Relaxed structures from a DFT study of Ir(CH3CH(CH2)CH3)F5 adsorbed on Al/Ir-terminated IrAl(110)

They can include metastable forms and reference structures, such as a clean host or a free molecule. Learned potentials proposed many of the starting structures, and made any amorphous part.

A slab (Al56C4F5H9Ir57), relaxed in rev-vdW-DF2 with the first 56 atoms held:
131
Lattice="14.7277 0 0 -4.9092 12.1497 0 0 0 25" pbc="T T F"
Al 3.682 0 6
Al 11.046 0 6
Ir 1.227 0.868 6
Ir 8.591 0.868 6
Al 6.137 1.736 6
Al 13.5 1.736 6
Ir 3.682 2.603 6
Ir 11.046 2.603 6
Al 1.227 3.471 6
Al 8.591 3.471 6
Ir -1.227 4.339 6
Ir 6.137 4.339 6
Al 3.682 5.207 6
Al 11.046 5.207 6
Ir 1.227 6.075 6
Ir 8.591 6.075 6
Al -1.227 6.943 6
Al 6.137 6.943 6
Ir 3.682 7.811 6
Ir 11.046 7.811 6
Al 1.227 8.678 6
Al 8.591 8.678 6
Ir -1.227 9.546 6
Ir 6.137 9.546 6
Al -3.682 10.414 6
Al 3.682 10.414 6
Ir 1.227 11.282 6
Ir 8.591 11.282 6
Al 0 0 8.126
Al 7.364 0 8.126
Ir 4.909 0.868 8.126
Ir 12.273 0.868 8.126
Al 2.455 1.736 8.126
Al 9.819 1.736 8.126
Ir 0 2.603 8.126
Ir 7.364 2.603 8.126
Al 4.909 3.471 8.126
Al 12.273 3.471 8.126
Ir 2.455 4.339 8.126
Ir 9.819 4.339 8.126
Al 0 5.207 8.126
Al 7.364 5.207 8.126
Ir -2.455 6.075 8.126
Ir 4.909 6.075 8.126
Al 2.455 6.943 8.126
Al 9.819 6.943 8.126
Ir 0 7.811 8.126
Ir 7.364 7.811 8.126
Al -2.455 8.678 8.126
Al 4.909 8.678 8.126
Ir 2.455 9.546 8.126
Ir 9.819 9.546 8.126
Al 0 10.414 8.126
Al 7.364 10.414 8.126
Ir -2.455 11.282 8.126
Ir 4.909 11.282 8.126
Ir 1.224 0.864 10.193
Ir 8.574 0.885 10.201
Ir 3.688 2.602 10.214
Ir 11.047 2.611 10.193
Ir -1.223 4.341 10.191
Ir 6.144 4.326 10.213
Ir 1.229 6.078 10.188
Ir 8.599 6.061 10.222
Ir 3.678 7.818 10.188
Ir 11.049 7.81 10.196
Ir -1.229 9.544 10.196
Ir 6.136 9.541 10.188
Ir 1.232 11.282 10.197
Ir 8.588 11.281 10.194
Al 11.044 0.002 10.254
Al 6.126 1.731 10.274
Al 13.502 1.735 10.261
Al 1.225 3.466 10.25
Al 8.593 3.483 10.28
Al 3.685 5.197 10.257
Al 11.062 5.216 10.267
Al -1.22 6.944 10.259
Al 6.143 6.934 10.259
Al 1.224 8.681 10.264
Al 8.597 8.68 10.259
Al -3.686 10.412 10.26
Al 3.675 10.424 10.264
Al -1.239 12.139 10.253
Ir 4.895 0.807 12.235
Ir 2.424 4.334 12.245
Ir 4.901 6.07 12.237
Ir 4.925 11.272 12.248
Ir 12.279 0.866 12.262
Ir 0.002 2.6 12.263
Ir 7.352 2.592 12.289
Ir 9.885 4.329 12.276
Ir -2.42 6.096 12.271
Ir -0.001 7.804 12.271
Ir 7.381 7.818 12.255
Ir 2.448 9.554 12.267
Ir 9.823 9.554 12.269
Ir -2.475 11.264 12.268
Al 9.826 1.718 12.422
Al 14.723 0.001 12.526
Al 2.431 1.713 12.479
Al 12.321 3.478 12.484
Al 0.005 5.204 12.526
Al 2.447 6.94 12.489
Al 9.846 6.965 12.489
Al -2.451 8.682 12.534
Al 4.913 8.671 12.478
Al -0.012 10.388 12.516
Al 7.374 10.417 12.509
Al 7.35 5.224 12.618
Al 4.856 3.475 12.74
Al 2.462 12.131 12.757
F 7.551 4.789 14.316
F 7.613 0.585 14.395
F 4.786 3.128 14.441
H 9.909 4.032 14.453
Ir 7.066 2.756 15.075
H 11.636 2.378 15.214
H 9.363 1.66 15.406
C 9.954 3.752 15.566
H 12.113 4.054 15.63
C 8.969 2.611 15.81
C 11.378 3.256 15.83
H 10.367 5.823 16.079
F 6.378 1.445 16.243
H 8.644 5.372 16.248
F 6.5 4.083 16.294
C 9.673 5.019 16.371
H 8.828 2.467 16.898
H 11.488 2.96 16.886
H 9.835 4.812 17.441

A slab (Al56C4F5H9Ir57), relaxed in rev-vdW-DF2 with the first 56 atoms held:
131
Lattice="14.7277 0 0 -4.9092 12.1497 0 0 0 25" pbc="T T F"
Al 3.682 0 6
Al 11.046 0 6
Ir 1.227 0.868 6
Ir 8.591 0.868 6
Al 6.137 1.736 6
Al 13.5 1.736 6
Ir 3.682 2.603 6
Ir 11.046 2.603 6
Al 1.227 3.471 6
Al 8.591 3.471 6
Ir -1.227 4.339 6
Ir 6.137 4.339 6
Al 3.682 5.207 6
Al 11.046 5.207 6
Ir 1.227 6.075 6
Ir 8.591 6.075 6
Al -1.227 6.943 6
Al 6.137 6.943 6
Ir 3.682 7.811 6
Ir 11.046 7.811 6
Al 1.227 8.678 6
Al 8.591 8.678 6
Ir -1.227 9.546 6
Ir 6.137 9.546 6
Al -3.682 10.414 6
Al 3.682 10.414 6
Ir 1.227 11.282 6
Ir 8.591 11.282 6
Al 0 0 8.126
Al 7.364 0 8.126
Ir 4.909 0.868 8.126
Ir 12.273 0.868 8.126
Al 2.455 1.736 8.126
Al 9.819 1.736 8.126
Ir 0 2.603 8.126
Ir 7.364 2.603 8.126
Al 4.909 3.471 8.126
Al 12.273 3.471 8.126
Ir 2.455 4.339 8.126
Ir 9.819 4.339 8.126
Al 0 5.207 8.126
Al 7.364 5.207 8.126
Ir -2.455 6.075 8.126
Ir 4.909 6.075 8.126
Al 2.455 6.943 8.126
Al 9.819 6.943 8.126
Ir 0 7.811 8.126
Ir 7.364 7.811 8.126
Al -2.455 8.678 8.126
Al 4.909 8.678 8.126
Ir 2.455 9.546 8.126
Ir 9.819 9.546 8.126
Al 0 10.414 8.126
Al 7.364 10.414 8.126
Ir -2.455 11.282 8.126
Ir 4.909 11.282 8.126
Ir 1.225 0.86 10.195
Ir 8.581 0.888 10.197
Ir 3.695 2.58 10.211
Ir 11.052 2.618 10.198
Al 1.234 3.458 10.248
Ir -1.219 4.341 10.187
Ir 6.158 4.299 10.207
Al 3.693 5.179 10.248
Ir 1.23 6.072 10.191
Ir 8.609 6.062 10.213
Ir 3.687 7.801 10.175
Ir 11.049 7.814 10.197
Al 8.596 8.684 10.247
Ir -1.233 9.538 10.197
Ir 6.13 9.556 10.195
Al 3.655 10.439 10.247
Ir 1.233 11.271 10.203
Ir 8.584 11.288 10.202
Al -1.231 12.131 10.236
Al 6.14 1.71 10.329
Al 13.503 1.734 10.258
Al 8.604 3.487 10.266
Al 11.062 5.219 10.27
Al -1.218 6.945 10.253
Al 6.154 6.92 10.262
Al 1.219 8.668 10.266
Al -3.687 10.412 10.264
Al 6.123 12.147 10.286
Ir 2.436 4.322 12.243
Ir 4.916 6.025 12.228
Ir 7.41 7.819 12.249
Ir 2.518 9.432 12.225
Ir 4.871 0.809 12.286
Ir 12.274 0.902 12.274
Ir 0.006 2.598 12.26
Ir 7.396 2.673 12.339
Ir 9.844 4.37 12.294
Ir -2.412 6.104 12.265
Ir -0.022 7.801 12.278
Ir 9.808 9.554 12.267
Ir 4.905 11.136 12.255
Ir -2.457 11.276 12.26
Al 9.795 1.705 12.367
Al 0.004 0.001 12.514
Al 2.443 1.721 12.501
Al 12.318 3.505 12.453
Al 0.013 5.201 12.525
Al 2.444 6.911 12.484
Al 9.857 6.965 12.498
Al 4.962 8.572 12.473
Al -2.46 8.694 12.519
Al 0.041 10.401 12.469
Al 7.353 10.432 12.498
Al 4.842 3.449 12.795
Al 7.374 5.274 12.769
Al 6.932 0.627 13.687
F 3.329 11.65 13.965
H 10.108 4.197 14.325
F 4.936 3.46 14.537
F 7.402 5.117 14.581
Ir 7.192 3.111 14.94
H 11.765 2.438 15.078
H 9.457 1.832 15.184
F 6.744 1.14 15.389
C 10.14 3.873 15.442
H 12.311 4.086 15.528
C 9.092 2.785 15.616
C 11.538 3.319 15.704
H 10.642 5.911 16.004
H 8.898 5.542 16.148
C 9.907 5.135 16.269
H 8.933 2.599 16.696
F 6.64 3.634 16.74
H 11.621 2.999 16.755
H 10.046 4.894 17.336

A slab (Al56C4F5H9Ir57), relaxed in rev-vdW-DF2 with the first 56 atoms held:
131
Lattice="14.7277 0 0 -4.9092 12.1497 0 0 0 25" pbc="T T F"
Al 3.682 0 6
Al 11.046 0 6
Ir 1.227 0.868 6
Ir 8.591 0.868 6
Al 6.137 1.736 6
Al 13.5 1.736 6
Ir 3.682 2.603 6
Ir 11.046 2.603 6
Al 1.227 3.471 6
Al 8.591 3.471 6
Ir -1.227 4.339 6
Ir 6.137 4.339 6
Al 3.682 5.207 6
Al 11.046 5.207 6
Ir 1.227 6.075 6
Ir 8.591 6.075 6
Al -1.227 6.943 6
Al 6.137 6.943 6
Ir 3.682 7.811 6
Ir 11.046 7.811 6
Al 1.227 8.678 6
Al 8.591 8.678 6
Ir -1.227 9.546 6
Ir 6.137 9.546 6
Al -3.682 10.414 6
Al 3.682 10.414 6
Ir 1.227 11.282 6
Ir 8.591 11.282 6
Al 0 0 8.126
Al 7.364 0 8.126
Ir 4.909 0.868 8.126
Ir 12.273 0.868 8.126
Al 2.455 1.736 8.126
Al 9.819 1.736 8.126
Ir 0 2.603 8.126
Ir 7.364 2.603 8.126
Al 4.909 3.471 8.126
Al 12.273 3.471 8.126
Ir 2.455 4.339 8.126
Ir 9.819 4.339 8.126
Al 0 5.207 8.126
Al 7.364 5.207 8.126
Ir -2.455 6.075 8.126
Ir 4.909 6.075 8.126
Al 2.455 6.943 8.126
Al 9.819 6.943 8.126
Ir 0 7.811 8.126
Ir 7.364 7.811 8.126
Al -2.455 8.678 8.126
Al 4.909 8.678 8.126
Ir 2.455 9.546 8.126
Ir 9.819 9.546 8.126
Al 0 10.414 8.126
Al 7.364 10.414 8.126
Ir -2.455 11.282 8.126
Ir 4.909 11.282 8.126
Ir 1.217 0.877 10.208
Ir 8.582 0.868 10.194
Ir 3.685 2.609 10.193
Ir 11.05 2.59 10.201
Al 1.257 3.473 10.241
Ir -1.214 4.336 10.18
Ir 6.148 4.336 10.197
Ir 1.235 6.085 10.19
Ir 8.604 6.064 10.192
Ir 3.681 7.809 10.197
Ir 11.049 7.802 10.182
Al 8.572 8.678 10.245
Ir -1.224 9.545 10.189
Ir 6.134 9.548 10.212
Al 3.671 10.41 10.25
Ir 1.217 11.292 10.196
Ir 8.578 11.288 10.237
Al 3.677 0.022 10.251
Al 6.127 1.736 10.278
Al 13.476 1.724 10.25
Al 8.596 3.467 10.267
Al 3.696 5.209 10.251
Al 11.064 5.191 10.277
Al -1.222 6.944 10.251
Al 6.132 6.935 10.255
Al 1.229 8.685 10.265
Al -3.679 10.423 10.263
Al 6.139 12.139 10.286
Ir -0.056 2.642 12.205
Ir 2.478 4.35 12.239
Ir 7.356 7.774 12.241
Ir 9.817 9.481 12.223
Ir -2.409 11.327 12.244
Ir 4.848 0.89 12.288
Ir 12.269 0.887 12.316
Ir 7.357 2.607 12.275
Ir 9.848 4.312 12.28
Ir -2.434 6.093 12.262
Ir 4.906 6.063 12.269
Ir 0.001 7.819 12.265
Ir 2.451 9.557 12.267
Ir 4.861 11.268 12.252
Al 0.018 5.228 12.444
Al 7.311 0.009 12.509
Al 9.796 1.733 12.463
Al 4.899 3.462 12.522
Al 7.369 5.195 12.508
Al 9.822 6.903 12.477
Al 2.463 6.958 12.511
Al -2.446 8.712 12.477
Al 4.893 8.653 12.499
Al 0.016 10.418 12.514
Al -4.863 12.033 12.563
Al 7.314 10.379 12.825
Al 2.379 1.787 12.903
Al 12.292 3.581 12.875
F -4.809 11.995 14.441
F 7.365 10.294 14.518
Ir -0.658 1.709 14.607
F 1.555 2 14.55
F 12.943 3.485 14.622
F 12.229 1.08 14.695
H 1.631 0.013 16.288
C -0.283 2.056 16.622
H 0.59 2.73 16.655
H 13.538 2.607 16.925
H 13.951 0.011 17.08
C 1.356 0.246 17.324
C -0.071 0.786 17.433
H 2.075 0.988 17.708
H -3.442 11.478 17.92
C -0.424 1.088 18.902
H 13.26 1.416 19.008
H 0.228 1.879 19.305
H 14.444 0.186 19.517
